Relaxed structures from a DFT study of a recoiling Si atom in Si3N4; β-Si3N4 structure, bonded to 4 N, 182-atom cell at 0 K, 60° from pointing at a bonded neighbour, on a line that passes 1.2 Å from the N atom 3.4 Å ahead

They can include metastable forms, forms that only their symmetry keeps from distorting, and reference structures, such as a clean host or a free molecule. Many lattices were held, and may come from another functional. Learned potentials proposed many of the starting structures, and made any amorphous part.

A supercell after a recoil (104 N and 78 Si atoms), relaxed in r2SCAN:
182
Lattice="11.4032 6.5836 0 11.4032 -6.5836 2.9051 7.6021 0 -11.6204" pbc="T T T"
N 12.882 -0.15 -10.803
Si 10.093 1.216 -10.8
Si 13.072 1.573 -10.801
N 16.308 2.232 -10.815
N 11.481 2.257 -10.793
Si 18.876 3.969 -10.814
N 20.461 4.67 -10.809
N 14.22 -2.164 -9.358
N 11.471 -2.145 -9.356
N 19.099 -2.141 -9.35
Si 9.887 -1.461 -9.354
Si 12.86 -1.115 -9.355
N 10.071 0.259 -9.351
N 17.712 0.267 -9.366
N 25.279 0.258 -9.352
N 13.918 2.016 -9.352
N 21.517 2.028 -9.362
Si 15.51 2.716 -9.352
Si 23.099 2.727 -9.355
N 15.306 4.435 -9.362
N 18.074 4.474 -9.364
Si 16.674 5.493 -9.365
Si 17.49 -1.461 -9.297
Si 20.466 -1.1 -9.328
N 16.614 -1.982 -8.005
Si 16.87 -4.99 -7.892
N 15.267 -4.358 -7.891
N 20.093 -4.374 -7.897
Si 15.095 -2.62 -7.889
Si 22.697 -2.605 -7.891
N 9.05 -1.901 -7.902
N 24.293 -1.935 -7.906
N 12.891 -0.169 -7.9
N 20.553 -0.143 -7.877
N 28.09 -0.147 -7.916
Si 10.087 1.205 -7.903
Si 17.731 1.175 -7.882
Si 25.301 1.2 -7.891
Si 13.092 1.543 -7.902
Si 20.679 1.577 -7.914
N 11.493 2.216 -7.898
N 16.315 2.212 -7.908
N 23.886 2.206 -7.901
N 19.106 2.266 -7.943
Si 18.878 3.965 -7.915
N 16.683 6.429 -7.904
N 14.191 -2.195 -6.458
Si 9.882 -1.458 -6.453
Si 25.123 -1.482 -6.454
N 17.853 0.332 -6.456
N 21.512 2.049 -6.451
Si 15.516 2.686 -6.453
Si 23.113 2.741 -6.452
N 18.07 4.465 -6.455
Si 16.668 5.483 -6.458
N 17.718 -4.593 -6.443
Si 19.269 -3.818 -6.447
N 19.212 -2.162 -6.366
N 11.463 -2.138 -6.439
N 21.971 -2.042 -6.417
Si 12.864 -1.122 -6.45
Si 20.479 -1.127 -6.443
N 25.25 0.239 -6.443
N 10.059 0.262 -6.446
N 13.919 2.005 -6.447
N 15.315 4.408 -6.426
Si 13.737 5.086 -6.437
Si 17.713 1.207 -5.083
Si 16.857 -4.998 -5.007
N 12.481 -4.381 -4.987
N 15.254 -4.365 -4.992
N 20.102 -4.352 -4.985
Si 22.739 -2.669 -5.01
Si 15.025 -2.635 -4.993
N 24.317 -1.954 -4.989
N 9.044 -1.903 -4.997
N 5.284 -0.155 -4.996
N 12.898 -0.169 -4.991
Si 10.087 1.211 -5.003
Si 25.302 1.182 -4.991
Si 13.089 1.542 -4.999
Si 20.661 1.731 -5.016
N 11.491 2.217 -5
N 16.293 2.179 -4.966
N 8.708 2.267 -5.006
Si 11.32 3.911 -4.99
Si 18.857 4.007 -4.992
N 12.889 4.644 -4.98
N 16.474 -1.884 -4.933
N 20.593 -0.089 -4.867
N 19.073 2.296 -4.94
Si 19.283 -3.856 -3.556
Si 17.272 -1.603 -3.58
Si 19.538 -0.639 -3.567
Si 22.072 -0.342 -3.561
Si 7.887 2.74 -3.555
N 10.487 4.484 -3.574
N 17.704 -4.574 -3.541
Si 11.738 -3.805 -3.536
N 14.144 -2.215 -3.508
N 18.923 -2.163 -3.514
N 6.655 -2.097 -3.536
N 11.451 -2.115 -3.541
N 21.974 -2.103 -3.547
Si 9.871 -1.443 -3.545
Si 5.25 -1.089 -3.539
Si 12.845 -1.099 -3.528
N 17.937 0.197 -3.528
N 25.303 0.23 -3.532
N 10.045 0.276 -3.547
N 6.307 2.033 -3.546
N 13.902 2.02 -3.542
N 21.502 2.11 -3.535
Si 15.483 2.718 -3.545
N 15.291 4.433 -3.527
Si 13.706 5.115 -3.527
N 20.558 -0.1 -2.21
Si 13.907 -5.392 -2.087
Si 16.868 -5.013 -2.093
N 12.497 -4.369 -2.085
N 15.276 -4.345 -2.075
Si 7.456 -2.567 -2.079
Si 15.007 -2.638 -2.073
N 9.051 -1.909 -2.092
N 5.285 -0.146 -2.086
N 12.887 -0.145 -2.079
Si 10.093 1.226 -2.095
Si 17.716 1.233 -2.051
Si 5.473 1.579 -2.087
Si 13.065 1.576 -2.089
Si 20.671 1.722 -2.061
N 16.293 2.178 -2.105
N 8.698 2.256 -2.103
N 11.477 2.263 -2.11
N 19.07 2.287 -2.076
Si 11.277 3.978 -2.092
N 12.861 4.67 -2.085
N 16.563 -1.864 -2.033
N 19.08 -2.114 -0.683
Si 20.481 -1.113 -0.661
N 10.075 0.276 -0.653
N 13.873 -6.33 -0.63
N 10.126 -4.551 -0.629
Si 11.718 -3.837 -0.623
N 6.66 -2.114 -0.625
N 11.476 -2.132 -0.647
N 14.224 -2.144 -0.607
Si 17.47 -1.454 -0.628
Si 9.888 -1.446 -0.631
Si 5.258 -1.097 -0.63
Si 12.853 -1.091 -0.619
N 2.486 0.257 -0.634
N 17.724 0.269 -0.632
N 6.311 2.023 -0.636
N 13.907 2.022 -0.642
Si 7.894 2.733 -0.638
Si 15.491 2.713 -0.634
N 15.29 4.429 -0.648
N 10.467 4.476 -0.65
Si 13.7 5.119 -0.632
Si 13.906 -5.374 0.824
N 12.505 -4.357 0.823
N 15.286 -4.333 0.821
Si 7.492 -2.598 0.839
Si 15.064 -2.618 0.83
N 9.066 -1.892 0.802
N 16.653 -1.908 0.821
N 20.505 -0.15 0.775
N 12.897 -0.147 0.831
Si 10.107 1.206 0.818
Si 17.721 1.221 0.833
Si 13.071 1.575 0.817
Si 20.684 1.58 0.829
N 16.303 2.214 0.809
N 11.485 2.257 0.792
N 19.098 2.258 0.811
N 19.091 -2.135 2.242
N 10.121 -4.581 2.266
Si 11.694 -3.851 2.284
N 14.276 -2.114 2.286
Si 17.502 -1.463 2.266
Si 20.468 -1.09 2.256
